Relaxed surfaces of Ba2MgTeO6 (R-3m)

Miller indices refer to the conventional cell with roughly a = 5.8 Å, c = 28.7 Å. A slab's termination, or an adsorbate's site, needn't be the most stable one. Unless it was free, the lattice is the bulk crystal's, which may come from another functional.

A (01-12) slab (12 Ba, 6 Mg, 36 O and 6 Te atoms), relaxed in r2SCAN:
60
Lattice="5.8216 0 0 0 10.1307 0 0 0 29.4617" pbc="T T F"
Ba 0 7.648 8.249
O 2.911 7.564 8.224
O 1.336 2.55 8.866
O 4.486 2.55 8.866
Ba 2.911 4.882 8.871
O 0 5.114 8.894
Mg 0 0.86 9.174
O 1.461 9.627 9.441
O 4.361 9.627 9.441
Te 0 3.425 9.887
Te 2.911 8.42 9.937
O 1.527 7.165 10.516
O 4.295 7.165 10.516
O 0 1.799 11.018
O 1.327 4.257 11.04
O 4.494 4.257 11.04
Mg 0 5.947 10.991
Ba 2.911 1.758 11.068
O 2.911 9.168 11.715
Ba 0 9.304 12.055
Ba 2.911 5.928 12.716
O 0 6.056 12.964
Ba 0 3.269 13.473
O 1.581 0.876 13.617
O 4.24 0.876 13.617
O 2.911 3.347 13.686
Mg 2.911 9.273 13.755
O 1.376 8.045 14.212
O 4.446 8.045 14.212
Te 2.911 1.72 14.731
Te 0 6.785 14.731
O 1.376 5.526 15.25
O 4.446 5.526 15.25
Mg 2.911 4.298 15.707
O 2.911 0.092 15.775
O 1.581 2.564 15.845
O 4.24 2.564 15.845
Ba 0 0.171 15.989
O 0 7.515 16.498
Ba 2.911 7.643 16.746
Ba 0 4.267 17.407
O 2.911 4.403 17.747
O 0 1.641 18.443
Ba 2.911 1.682 18.393
O 1.327 9.314 18.422
O 4.494 9.314 18.422
Mg 0 7.623 18.471
O 1.527 6.406 18.945
O 4.295 6.406 18.945
Te 2.911 5.151 19.525
Te 0 0.015 19.575
O 1.461 3.943 20.021
O 4.361 3.943 20.021
Mg 0 2.58 20.288
O 1.336 0.89 20.596
O 4.486 0.89 20.596
O 0 8.457 20.567
Ba 2.911 8.688 20.59
Ba 0 5.923 21.213
O 2.911 6.007 21.237

A (1 2 -3 11) slab (28 Ba, 14 Mg, 84 O and 14 Te atoms), relaxed in r2SCAN with the first 56 atoms held:
140
Lattice="13.0542 0 0 6.4904 13.9682 0 0 0 27.5801" pbc="T T F"
Ba 8.509 6.964 11.679
O 14.323 13.203 11.679
Te 3.968 1.796 11.834
O 13.157 4.357 11.989
Ba 5.917 10.595 11.989
O 2.951 3.405 12.139
O 16.232 11.208 12.123
O 5.592 2.747 12.249
O 8.96 9.826 12.153
O 8.538 2.204 12.515
Mg 7.182 3.942 12.517
Ba 11.841 9.056 12.457
Te 14.389 11.511 12.603
Ba 10.446 -0.001 12.749
Mg 15.105 5.113 12.689
O 13.749 6.85 12.691
O 3.641 6.308 12.956
O 6.282 5.649 13.067
O 12.546 11.814 13.083
O 6.764 13.196 13.053
O 9.131 4.697 13.217
Ba 9.807 12.427 13.217
Te 5.266 7.258 13.372
Ba 13.778 2.09 13.527
O 14.455 9.819 13.527
O 3.767 1.32 13.691
O 11.04 2.703 13.661
O 4.249 8.868 13.677
O 6.891 8.209 13.788
Ba 6.649 0.55 13.995
Te 9.197 3.006 14.141
O 9.836 7.667 14.053
Mg 8.48 9.404 14.055
Mg 16.403 10.575 14.227
O 15.047 12.313 14.229
Ba 11.744 5.461 14.287
O 17.993 11.77 14.495
O 7.353 3.308 14.621
O 14.626 4.691 14.591
O 7.58 11.112 14.605
Ba 4.615 3.921 14.755
O 10.429 10.16 14.755
Te 6.564 12.721 14.91
O 9.263 1.314 15.065
Ba 15.077 7.552 15.065
O 12.111 0.362 15.216
O 5.065 6.783 15.23
O 12.338 8.165 15.199
O 8.189 13.672 15.326
Ba 7.947 6.012 15.534
Mg 3.288 0.898 15.594
O 11.134 13.129 15.591
Te 10.495 8.468 15.679
Mg 11.211 2.07 15.765
O 9.855 3.807 15.767
Ba 13.042 10.924 15.825
O 17.806 13.315 7.854
Mg 10.074 2.199 8.043
O 11.958 2.136 8.288
O 8.737 3.442 8.279
O 6.178 4.12 8.285
Ba 6.614 11.414 8.327
O 9.445 10.933 8.518
Ba 12.192 10.325 8.776
Te 7.71 4.942 8.895
O 0.711 0.131 9.033
O 9.315 5.913 9.092
O 12.545 12.823 9.068
O 6.701 6.534 9.245
Ba 10.007 13.562 9.163
Te 11.883 0.474 9.267
O 4.704 9.824 9.381
O 12.371 5.211 9.473
Ba 16.049 11.899 9.489
O 9.953 0.934 9.57
Mg 10.985 6.898 9.566
Ba 14.252 3.019 9.749
Mg 5.951 8.318 9.684
O 7.543 9.4 9.896
O 4.124 2.259 9.977
O 10.276 8.735 9.987
Ba 7.088 1.43 10.081
O 12.989 7.76 10.087
Te 9.174 10.301 10.311
Ba 4.662 4.975 10.545
O 18.329 12.871 10.452
O 14.991 5.719 10.583
O 7.657 4.328 10.657
O 8.143 11.913 10.654
O 10.796 11.261 10.815
O 12.393 1.409 10.918
O 13.8 10.688 10.928
Ba 10.609 3.615 11.035
Te 13.126 6.066 11.007
Mg 12.416 12.482 11.007
Mg 7.221 13.622 11.157
Ba 15.671 8.455 11.332
O 2.328 0.837 11.42
O 4.991 0.193 11.52
O 11.241 6.345 11.532
O 5.37 7.731 11.479
O 12.781 3.299 15.934
O 2.326 2.563 15.994
O 8.636 8.817 16.094
O 15.781 10.332 16.052
O 5.272 1.621 16.374
Te 14.435 4.207 16.464
Ba 5.992 9.312 16.521
O 10.65 6.743 16.552
O 3.067 5.048 16.79
O 13.381 5.818 16.769
O 6.39 12.272 16.762
Ba 16.607 13.042 16.768
O 13.631 13.5 16.794
O 6.011 4.418 16.98
Ba 9.334 11.443 17.007
Mg 12.582 7.633 17.192
O 11.197 9.27 17.245
Mg 4.447 6.384 17.324
O 16.638 8.123 17.324
Te 11.736 13.89 17.291
Ba 7.837 2.289 17.444
Ba 0.492 1.016 17.628
O 3.397 0.288 17.69
O 10.94 1.629 17.653
O 14.11 8.822 17.657
O 6.52 6.938 17.772
Te 15.753 9.729 17.817
Ba 11.088 4.388 17.972
O 11.712 12.106 18.032
O 14.227 3.54 18.227
O 8.47 5.034 18.231
O 17.348 10.46 18.387
O 14.831 11.291 18.452
Ba 4.022 3.045 18.604
Te 6.616 5.201 18.593
Mg 13.48 12.592 18.738
O 6.068 0.516 18.916
O 4.829 5.538 19.154
O 6.621 3.587 19.537

A (01-15) slab (24 Ba, 12 Mg, 72 O and 12 Te atoms), relaxed in r2SCAN with the first 54 atoms held:
120
Lattice="11.6432 0 0 2.9108 12.7256 0 0 0 27.2249" pbc="T T F"
O 4.457 10.78 11.686
O 7.186 10.78 11.686
O 10.279 10.78 11.686
O 13.007 10.78 11.686
Mg 2.911 9.503 11.752
Mg 8.732 9.503 11.752
Te 5.822 12.135 11.829
Te 11.643 12.135 11.829
Mg 5.822 2.041 11.905
Mg 11.643 2.041 11.905
O 1.547 0.764 11.971
O 4.275 0.764 11.971
O 7.368 0.764 11.971
O 10.097 0.764 11.971
O 1.329 3.736 12.374
O 4.493 3.736 12.374
O 7.15 3.736 12.374
O 10.314 3.736 12.374
Ba 2.911 6.055 13.196
Ba 8.732 6.055 13.196
O 5.822 5.999 13.342
O 11.643 5.999 13.342
Ba 5.822 8.808 13.379
Ba 11.643 8.808 13.379
Te 5.822 4.108 13.722
Te 11.643 4.108 13.722
O 2.911 9.011 13.698
O 8.732 9.011 13.698
O 5.822 11.93 13.746
O 11.643 11.93 13.746
O 5.822 2.217 14.102
O 11.643 2.217 14.102
Ba 2.911 12.133 14.065
Ba 8.732 12.133 14.065
Ba 2.911 2.16 14.247
Ba 8.732 2.16 14.247
O 1.329 4.479 15.07
O 4.493 4.479 15.07
O 7.15 4.479 15.07
O 10.314 4.479 15.07
Mg 5.822 6.174 15.539
Mg 11.643 6.174 15.539
O 4.275 7.451 15.473
O 7.368 7.451 15.473
O 10.097 7.451 15.473
O 13.19 7.451 15.473
Te 2.911 8.806 15.615
Te 8.732 8.806 15.615
Mg 5.822 11.438 15.691
Mg 11.643 11.438 15.691
O 4.275 10.161 15.757
O 7.368 10.161 15.757
O 10.097 10.161 15.757
O 13.19 10.161 15.757
O 6.973 1.044 7.943
O 10.485 1.053 7.948
Te 5.851 2.783 8.034
Te 11.613 2.785 8.034
Mg 8.73 0.518 8.194
Mg 8.732 5.35 8.266
Mg 2.912 5.358 8.293
O 7.284 3.96 8.354
O 10.184 3.967 8.353
O 1.402 4.094 8.427
O 4.422 4.093 8.43
O 7.395 7.029 8.608
O 10.072 7.031 8.612
O 4.253 7.092 8.619
O 13.21 7.092 8.623
Ba 11.641 9.239 9.443
Ba 5.822 9.288 9.447
O 8.732 9.425 9.528
O 2.91 9.464 9.541
Ba 2.986 12.194 9.78
Ba 8.656 12.195 9.777
O 5.686 2.289 9.891
O 11.778 2.298 9.893
Te 2.913 7.543 9.874
Te 8.729 7.505 9.869
O 11.641 12.233 9.859
O 5.824 12.289 9.902
Ba 2.912 2.815 10.387
Ba 5.784 5.583 10.377
O 8.733 5.594 10.377
Ba 11.682 5.572 10.379
O 2.911 5.66 10.41
Ba 8.733 2.893 10.466
O 7.401 7.887 11.244
O 10.061 7.888 11.246
O 4.247 7.92 11.253
O 13.218 7.921 11.254
O 1.598 0.391 16.125
O 4.223 0.389 16.125
O 7.402 0.4 16.169
O 10.061 0.402 16.168
O 2.912 2.669 17.028
Ba 5.775 2.7 17.057
Ba 11.689 2.704 17.058
Ba 2.911 5.477 17.109
O 8.731 2.669 17.203
Ba 8.726 5.539 17.178
O 5.715 5.938 17.486
O 11.759 5.94 17.486
O 2.912 8.611 17.531
O 8.73 8.599 17.529
Te 8.732 0.714 17.555
Te 2.911 0.804 17.585
Ba 5.807 8.58 17.627
Ba 11.659 8.569 17.631
O 11.644 11.534 17.848
O 5.82 11.551 17.833
Ba 2.965 11.643 17.97
Ba 8.678 11.636 17.972
O 1.432 1.045 18.713
O 4.39 1.041 18.713
O 7.387 1.137 18.856
O 10.077 1.138 18.856
Mg 8.732 2.571 19.373
O 8.036 4.417 19.688
O 9.426 4.417 19.687

A (11-29) slab (20 Ba, 10 Mg, 60 O and 10 Te atoms), relaxed in r2SCAN with the first 40 atoms held:
100
Lattice="10.0833 0 0 -1.6805 12.9456 0 0 0 27.0401" pbc="T T F"
O -0.767 10.55 11.526
O 1.786 3.949 11.58
Mg 0 12.614 11.612
O 4.275 10.379 11.713
Ba 6.722 4.217 11.826
Te 5.042 8.619 11.905
Ba 5.042 0.076 11.984
O 5.809 6.86 12.097
O 9.978 0.344 12.23
Mg 0 4.625 12.198
O 0.767 6.689 12.284
O 4.149 3.029 12.587
O 9.19 2.906 12.722
Ba 1.681 9.443 12.658
O 6.576 9.482 12.694
Te 8.403 1.165 12.979
O 5.935 12.37 13.237
Ba 3.361 5.832 13.301
O 8.549 5.793 13.265
O 0.893 12.247 13.371
O 6.828 1.985 13.729
O 4.275 8.586 13.674
Mg 5.042 10.651 13.761
O -0.767 8.415 13.862
Ba 1.681 2.254 13.974
Te 0 6.656 14.054
Ba 8.403 11.058 14.133
O 0.767 4.897 14.246
Mg 5.042 2.661 14.347
O 5.809 4.726 14.433
O 3.256 11.326 14.378
O 9.19 1.065 14.736
O 1.534 7.519 14.842
Ba 6.722 7.48 14.806
O 4.149 0.942 14.871
Te 1.681 12.147 15.128
O 3.507 3.829 15.414
Ba 8.403 3.869 15.45
O 0.893 10.406 15.386
O 5.935 10.283 15.52
O -0.366 4.114 7.756
O 0.774 10.443 7.96
Mg -0.443 8.527 8.157
O -0.852 6.683 8.337
Ba 3.425 0.58 8.597
Te 8.451 4.958 8.777
O 8.436 9.801 9.031
O 2.528 3.104 9.128
O 4.23 12.678 9.146
O 7.628 3.253 9.153
Ba 3.468 10.195 9.159
O 6.875 5.837 9.317
Mg 6.617 1.567 9.542
O -0.704 12.426 9.565
Te -0.04 10.613 9.697
Ba 1.664 6.124 9.847
Ba 0.102 2.178 9.947
O 0.652 8.759 9.907
O 4.928 2.255 10.132
O 5.783 8.66 10.121
Mg 5.222 6.535 10.155
O 9.299 4.974 10.447
O 1.557 11.422 10.472
O 4.112 4.925 10.566
Ba 6.774 11.442 10.624
Te 3.38 3.137 10.825
O 3.531 7.752 10.982
O 2.603 1.359 11.12
O 7.677 1.185 11.159
Ba 8.385 7.871 11.258
O 1.77 0.04 15.804
O -0.765 6.576 15.8
Mg 0.063 8.684 15.925
O 4.278 6.462 15.965
Te 5.069 4.66 16.221
O 8.225 9.226 16.338
Ba 6.807 0.188 16.389
O 0.88 2.835 16.44
O 5.764 2.889 16.37
Mg 0.016 0.651 16.529
Ba 3.372 9.457 16.592
O 7.684 11.815 16.828
O 6.626 5.593 16.901
O 2.42 12.084 16.894
Ba 1.726 5.569 16.977
Te 6.773 10.157 17.302
Ba 3.349 1.945 17.55
O 8.698 1.911 17.527
O 5.902 8.4 17.555
O 0.781 8.45 17.728
Mg 5.216 6.682 17.795
O 5.237 11.023 17.943
O 4.286 4.841 17.97
O 9.428 4.499 18.113
Ba -0.115 11.121 18.138
Te 0.168 2.802 18.205
Ba 8.657 7.296 18.314
O 0.91 1.019 18.419
O 7.822 9.888 18.851
O 1.681 3.529 19.016

A (11-26) slab (20 Ba, 10 Mg, 60 O and 10 Te atoms), relaxed in r2SCAN with the first 42 atoms held:
100
Lattice="10.0833 0 0 3.3611 11.1904 0 0 0 29.2295" pbc="T T F"
Te 8.403 3.619 12.129
Te 10.083 9.214 12.129
O 7.615 1.96 12.716
O 6.828 4.568 12.707
O 10.85 7.524 12.655
Ba 6.722 10.167 12.709
O 11.618 10.213 12.737
O 2.573 1.865 12.872
Ba 1.681 4.879 12.896
O 5.809 7.393 12.872
Mg 5.042 5.35 13.183
Mg 6.722 0.374 13.56
Ba 10.083 0.845 13.847
O 9.19 3.858 13.872
O 9.316 9.521 13.872
O 4.936 1.155 14.037
O 4.149 3.764 14.028
O 3.507 6.701 14.007
Ba 8.403 6.747 14.034
O 4.275 9.39 14.088
Te 3.361 2.105 14.615
Te 5.042 7.7 14.615
O 5.809 6.01 15.141
O 2.573 0.446 15.202
O 1.786 3.054 15.193
O 6.576 8.698 15.223
Ba 11.764 8.653 15.195
O 7.615 0.351 15.357
Ba 6.722 3.364 15.382
O 10.85 5.878 15.358
Mg 10.083 3.836 15.669
Mg 5.042 10.05 16.046
Ba 8.403 10.521 16.333
O 4.149 2.344 16.358
O 4.275 8.007 16.358
O 9.19 2.249 16.514
Ba 3.361 5.233 16.52
O 8.549 5.187 16.492
O 3.256 10.832 16.522
O 9.316 7.875 16.574
Te 8.403 0.59 17.101
Te 10.083 6.186 17.101
O 5.735 10.056 7.856
Mg 4.59 8.432 8.429
O 4.178 6.653 8.947
O 8.791 6.728 9.04
O 0.895 1.275 9.149
Ba 9.96 4.074 9.109
Ba 8.247 9.307 9.072
O 4.79 4.077 9.186
O 3.403 9.808 9.154
Te 5.066 10.766 9.517
Te 3.398 5.126 9.778
O 11.79 5.987 9.789
O 5.727 8.947 10.148
O 3.297 0.431 10.163
Ba 8.567 0.448 10.341
O 7.679 3.342 10.371
O 2.426 3.591 10.382
Ba 6.751 6.192 10.37
O 10.795 8.935 10.374
Mg 10.067 6.946 10.503
Mg 1.684 1.858 11.042
Ba 5.038 2.289 11.269
O 4.353 11.051 11.359
O 9.261 5.254 11.537
O 4.016 5.545 11.483
O 9.984 2.636 11.577
O 8.511 8.262 11.558
Ba 3.385 8.357 11.579
O 9.348 10.938 11.578
O 6.822 1.573 17.652
O 10.819 4.461 17.651
Ba 6.698 7.043 17.65
O 11.656 7.138 17.671
O 6.067 9.855 17.746
O 10.906 10.146 17.693
O 5.731 4.348 17.87
Ba 1.684 1.921 17.961
Mg 5.039 2.352 18.187
Mg 10.1 8.454 18.727
O 4.296 0.619 18.848
O 9.126 0.867 18.859
Ba 8.238 3.761 18.889
O 9.371 6.464 18.855
Ba 3.333 9.208 18.86
O 3.425 3.778 19.066
O 4.357 6.453 19.082
O 8.376 9.413 19.44
Te 6.686 10.274 19.451
Te 5.017 4.633 19.713
O 1.933 0.132 20.044
Ba 6.845 0.136 20.121
O 5.827 2.934 20.081
O 6.68 5.592 20.075
Ba 1.836 6.093 20.157
O 11.375 8.672 20.19
O 5.905 8.746 20.282
Mg 5.493 6.967 20.801
O 4.348 5.344 21.374

A (0001) slab (16 Ba, 8 Mg, 48 O and 8 Te atoms), relaxed in r2SCAN with the first 40 atoms held:
80
Lattice="5.8216 0 0 0 10.0833 0 0 0 34.9138" pbc="T T F"
O 0 1.827 13.536
O 1.329 4.128 13.536
O 4.493 4.128 13.536
O 2.911 6.868 13.536
O 1.582 9.17 13.536
O 4.239 9.17 13.536
Ba 2.911 1.681 13.59
Ba 0 6.722 13.59
Te 0 3.361 14.705
Te 2.911 8.403 14.705
Ba 0 0 15.821
Ba 2.911 5.042 15.821
O 1.329 2.594 15.874
O 4.493 2.594 15.874
O 0 4.895 15.874
O 1.582 7.636 15.874
O 4.239 7.636 15.874
O 2.911 9.937 15.874
Mg 0 3.361 17.457
Mg 2.911 8.403 17.457
Ba 2.911 1.681 18.009
Ba 0 6.722 18.009
O 0 1.575 18.372
O 1.547 4.254 18.372
O 4.275 4.254 18.372
O 2.911 6.617 18.372
O 1.364 9.296 18.372
O 4.457 9.296 18.372
Te 0 0 19.484
Te 2.911 5.042 19.484
O 1.364 0.788 20.595
O 4.457 0.788 20.595
O 2.911 3.466 20.595
O 1.547 5.829 20.595
O 4.275 5.829 20.595
O 0 8.508 20.595
Ba 0 3.361 20.959
Ba 2.911 8.403 20.959
Mg 2.911 1.681 21.511
Mg 0 6.722 21.511
Mg 0 0.011 8.319
O 1.561 0.903 8.668
O 4.26 0.903 8.668
Ba 0 3.576 8.673
Ba 2.911 8.105 8.696
O 0 8.29 8.701
O 2.911 3.286 8.882
O 1.385 5.934 8.885
O 4.437 5.934 8.885
Te 2.911 1.675 9.824
Te 0 6.724 9.889
O 2.911 0.052 10.895
O 1.509 2.387 11.004
O 4.313 2.387 11.004
O 1.352 7.586 10.996
O 4.469 7.586 10.996
Ba 2.911 4.987 11.129
O 0 5.153 11.065
Ba 0 0.017 11.546
Mg 0 3.359 11.978
Mg 2.911 8.395 11.967
O 0 5.187 23.03
O 1.33 7.496 23.045
O 4.492 7.496 23.045
Ba 2.911 5.108 23.103
O 2.911 0.134 23.163
O 1.58 2.442 23.161
O 4.241 2.442 23.161
Ba 0 9.999 23.205
Te 2.911 1.668 24.288
Te 0 6.729 24.307
Ba 0 3.557 25.174
Ba 2.911 8.185 25.237
O 1.396 5.891 25.271
O 4.426 5.891 25.271
O 0 8.329 25.299
O 1.591 0.917 25.563
O 4.231 0.917 25.563
O 2.911 3.184 25.575
Mg 2.911 1.653 26.771

A (11-20) slab (16 Ba, 8 Mg, 48 O and 8 Te atoms), relaxed in r2SCAN:
80
Lattice="10.0833 0 0 3.3611 9.5569 0 0 0 27.2607" pbc="T T F"
O 2.52 3.514 8.025
O 10.925 6.043 8.025
O 5.854 1.261 8.203
O 7.59 8.296 8.203
Te 1.681 4.778 9.138
Ba 4.855 3.498 9.235
Ba 8.589 6.059 9.235
Te 5.042 0 9.348
O 10.251 3.544 9.268
O 3.193 6.013 9.268
Ba 8.221 1.477 9.408
Mg 1.806 2.148 9.403
Mg 11.639 7.408 9.403
Ba 5.223 8.08 9.408
O 3.385 1.023 9.487
O 10.06 8.534 9.487
O 2.462 3.666 10.631
O 10.982 5.891 10.631
O 0.739 1.081 10.669
O 7.476 3.622 10.713
O 5.969 5.935 10.713
O 12.705 8.476 10.669
O 5.762 1.101 10.822
O 7.682 8.456 10.822
Te 0 0 12.082
O 8.482 1.086 12.107
O 5.182 3.627 12.12
Ba 10.113 3.727 12.13
Te 6.722 4.778 12.067
Ba 3.332 5.829 12.13
O 8.262 5.93 12.12
O 4.962 8.471 12.107
Ba 3.404 1.44 12.216
Ba 10.041 8.117 12.216
Mg 6.687 2.032 12.261
Mg 6.757 7.525 12.261
O 0.78 1.141 13.419
O 7.49 3.603 13.403
O 5.954 5.954 13.403
O 12.664 8.415 13.419
O 5.822 1.141 13.842
O 7.623 8.415 13.842
O 2.449 3.603 13.858
O 10.996 5.954 13.858
Ba 8.445 1.44 15.044
Mg 1.645 2.032 15
Mg 11.799 7.525 15
Ba 4.999 8.117 15.044
O 10.224 3.627 15.141
Ba 5.071 3.727 15.131
Ba 8.373 5.829 15.131
O 3.22 5.93 15.141
Te 5.042 0 15.178
O 3.441 1.086 15.154
Te 1.681 4.778 15.193
O 10.004 8.471 15.154
O 0.721 1.101 16.439
O 12.724 8.456 16.439
O 2.434 3.622 16.548
O 11.01 5.935 16.548
O 5.781 1.081 16.591
O 7.504 3.666 16.63
O 5.94 5.891 16.63
O 7.663 8.476 16.591
O 8.426 1.023 17.774
O 5.018 8.534 17.774
Te 0 0 17.913
Ba 3.18 1.477 17.853
Mg 6.847 2.148 17.858
Mg 6.597 7.408 17.858
Ba 10.265 8.08 17.853
O 5.21 3.544 17.993
Ba 9.897 3.498 18.026
O 8.235 6.013 17.993
Ba 3.548 6.059 18.026
Te 6.722 4.778 18.122
O 0.813 1.261 19.057
O 12.632 8.296 19.057
O 7.561 3.514 19.236
O 5.883 6.043 19.236

A (1 1 -2 12) slab (24 Ba, 12 Mg, 72 O and 12 Te atoms), relaxed in r2SCAN with the first 49 atoms held:
120
Lattice="10.0833 0 0 3.3611 15.0631 0 0 0 27.6843" pbc="T T F"
O 5.809 2.631 11.594
O 9.316 6.364 11.554
O 10.976 10.226 11.616
Mg 5.042 8.591 11.774
Ba 8.403 8.941 12.2
O 3.507 1.604 12.437
O 1.534 5.337 12.397
Ba 6.722 5.303 12.356
O 5.147 12.832 12.353
Ba 8.403 1.637 12.478
O 3.256 9.172 12.481
Ba 10.083 13.063 12.634
Mg 3.361 13.413 13.06
O 9.316 4.31 13.24
O 7.51 11.778 13.218
O 5.809 0.577 13.28
Te 5.042 2.345 13.34
O 10.976 8.117 13.347
Te 11.764 9.877 13.34
O 12.551 11.637 13.334
O 0.767 0.381 13.44
O 4.275 4.114 13.401
O 5.935 7.976 13.462
Mg 10.083 6.341 13.62
Ba 3.361 6.691 14.047
Ba 1.681 3.053 14.203
O 6.576 3.087 14.244
O 10.189 10.582 14.199
O 8.297 6.922 14.328
O 11.91 14.417 14.283
Ba 6.722 14.451 14.325
Ba 5.042 10.813 14.48
Mg 8.403 11.163 14.907
O 4.275 2.06 15.087
O 2.468 9.528 15.065
O 4.128 13.39 15.126
Te 10.083 0.095 15.187
O 9.316 1.864 15.248
O 5.935 5.867 15.193
Te 6.722 7.627 15.187
O 7.51 9.387 15.181
O 10.976 5.726 15.309
O 9.17 13.194 15.287
Mg 5.042 4.091 15.467
Ba 8.403 4.441 15.894
Ba 6.722 0.803 16.049
O 5.147 8.332 16.046
O 1.534 0.837 16.091
O 6.868 12.167 16.13
O 6.09 7.413 8.016
O 3.174 13.675 8.781
O 3.436 6.234 8.867
Ba 6.763 9.865 8.895
Ba 8.423 6.604 8.986
Ba 6.245 2.565 9.071
O 8.989 1.09 9.336
O 9.363 9.016 9.372
Te 5.058 6.896 9.522
O 4.082 1.519 9.596
Mg 9.832 2.789 9.601
O 5.892 5.143 9.626
O 10.715 4.765 9.664
Te 11.806 14.288 9.731
O 4.324 8.759 9.753
O 5.888 12.382 9.816
O 11.036 12.525 9.784
Mg 9.976 10.788 9.994
O 6.815 0.013 10.286
Ba 3.511 11.293 10.445
Ba 1.942 0.057 10.476
Ba 1.818 7.609 10.47
O 8.477 3.834 10.621
Ba 3.37 4 10.644
O 6.613 7.655 10.602
O 8.289 11.356 10.699
Mg 4.953 0.6 11.129
O 0.727 2.781 11.362
O 4.325 6.631 11.372
O 12.557 14.17 11.433
Te 10.071 4.6 11.486
Te 6.738 12.126 11.498
O 7.487 13.897 11.548
O 5.941 10.359 11.583
O 3.241 4.632 16.161
Ba 10.212 8.573 16.294
Ba 11.759 12.2 16.256
Mg 3.377 8.879 16.776
O 2.516 7.122 16.873
O 12.614 14.857 16.906
O 10.894 3.654 16.963
Te 1.66 5.399 17.039
O 7.516 7.36 17.028
O 9.131 11.102 16.952
Te 8.442 12.888 17.049
O 5.928 3.288 17.085
O 4.248 10.982 17.063
O 7.7 14.741 17.133
Mg 10.125 1.863 17.402
O 10.165 6.246 17.771
Ba 5.119 13.69 17.867
O 10.012 13.695 17.884
Ba 3.063 2.413 18.028
O 12.054 9.965 18.001
Ba 6.697 10.059 17.95
O 8.265 2.433 18.261
Ba 4.655 6.263 18.395
Mg 8.424 6.287 18.358
O 2.473 5.005 18.679
Te 6.59 3.119 18.811
O 4.243 8.901 18.761
Te 3.531 10.714 18.8
O 7.673 12.789 18.811
O 0.912 0.931 18.91
O 7.317 4.891 18.901
Mg 8.627 14.653 18.945
O 12.804 12.419 18.951
O 6.151 1.272 19.254
Ba 12.176 14.92 19.454
O 5.092 3.701 19.707
O 5.025 11.281 19.744

A (1 1 -2 12) slab (24 Ba, 12 Mg, 72 O and 12 Te atoms), relaxed in r2SCAN with the first 48 atoms held:
120
Lattice="10.0833 0 0 3.3611 15.0631 0 0 0 27.0025" pbc="T T F"
Ba 11.764 15.004 11.438
O 5.147 3.832 11.59
O 4.895 11.4 11.635
Ba 10.083 11.367 11.594
O 3.256 0.172 11.719
O 6.868 7.667 11.674
Ba 11.764 7.701 11.715
Ba 10.083 4.063 11.871
Mg 3.361 4.413 12.298
O 7.51 2.778 12.456
O 9.17 6.64 12.517
O 2.594 10.373 12.478
Te 1.681 0.877 12.578
O 2.468 2.637 12.571
Te 8.403 8.409 12.578
O 7.636 10.178 12.639
O 4.254 14.181 12.584
O 4.128 6.444 12.678
O 9.296 14.04 12.7
Mg 3.361 12.404 12.858
Ba 6.722 12.754 13.284
O 10.189 1.582 13.437
Ba 5.042 9.117 13.44
O 1.827 5.417 13.521
O 9.937 9.151 13.482
Ba 6.722 5.451 13.562
O 11.659 12.985 13.566
Ba 5.042 1.813 13.718
Mg 8.403 2.163 14.145
O 2.468 0.528 14.302
O 7.636 8.124 14.325
O 7.51 0.387 14.418
O 4.128 4.39 14.364
Te 3.361 6.159 14.425
O 9.296 11.931 14.431
Te 10.083 13.69 14.425
O 9.17 4.194 14.525
O 2.594 7.928 14.485
O 4.254 11.79 14.547
Mg 8.403 10.155 14.705
Ba 11.764 10.505 15.131
O 4.895 6.901 15.328
Ba 10.083 6.867 15.287
O 8.508 14.396 15.284
Ba 1.681 3.201 15.409
O 6.868 3.167 15.368
O 6.617 10.735 15.412
Ba 3.361 14.626 15.565
O 6.634 12.351 8.044
O 3.235 4.719 8.054
Ba 7.112 0.767 8.166
Ba 9.646 8.665 8.337
O 9.504 0.263 8.525
O 2.266 7.19 8.53
O 8.952 11.172 8.75
Mg 3.102 8.902 8.833
O 7.452 7.585 8.857
O 4.046 10.78 8.934
Te 8.165 12.881 8.937
O 7.622 14.755 8.87
O 5.92 3.334 9.042
O 1.003 3.589 9.003
Te 1.764 5.343 8.971
Mg 10.054 1.938 9.259
Ba 4.63 13.669 9.37
O 10.205 6.103 9.536
O 9.835 13.642 9.55
Ba 3.539 2.268 9.624
Ba 5.295 6.127 9.728
Ba 6.615 9.935 9.916
O 11.821 9.866 9.904
O 8.319 2.365 9.964
Mg 8.333 6.652 10.363
O 4.068 8.824 10.619
Te 6.74 3.119 10.734
O 2.497 5.209 10.678
Te 3.325 10.685 10.719
O 7.614 12.679 10.715
O 0.93 1.23 10.832
O 5.982 1.309 10.793
O 7.489 4.892 10.781
O 12.683 12.452 10.822
O 9.223 8.727 10.861
Mg 8.369 14.661 11.025
Mg 6.756 14.97 15.977
O 2.541 5.841 16.142
O 9.164 2.116 16.18
O 4.275 9.676 16.221
O 5.782 13.259 16.21
O 10.834 13.338 16.17
O 4.15 1.889 16.288
Te 8.438 3.883 16.284
O 9.267 9.358 16.325
Te 5.024 11.449 16.269
O 7.696 5.744 16.384
Mg 3.431 7.916 16.64
O 3.445 12.203 17.039
Ba 5.149 4.632 17.087
O 10.026 4.702 17.098
Ba 6.468 8.441 17.275
Ba 8.225 12.299 17.378
O 1.929 0.925 17.453
O 11.643 8.465 17.466
Ba 7.134 0.899 17.633
Mg 11.793 12.629 17.743
Te 10 9.225 18.031
O 10.761 10.978 18
O 5.844 11.234 17.961
Te 3.599 1.686 18.065
O 7.718 3.788 18.069
O 4.312 6.982 18.146
O 7.503 14.876 18.132
Mg 8.662 5.666 18.17
O 2.812 3.395 18.253
O 9.498 7.378 18.473
O 12.343 14.305 18.477
Ba 2.117 5.902 18.665
Ba 4.652 13.801 18.836
O 8.529 9.848 18.949
O 5.13 2.216 18.959
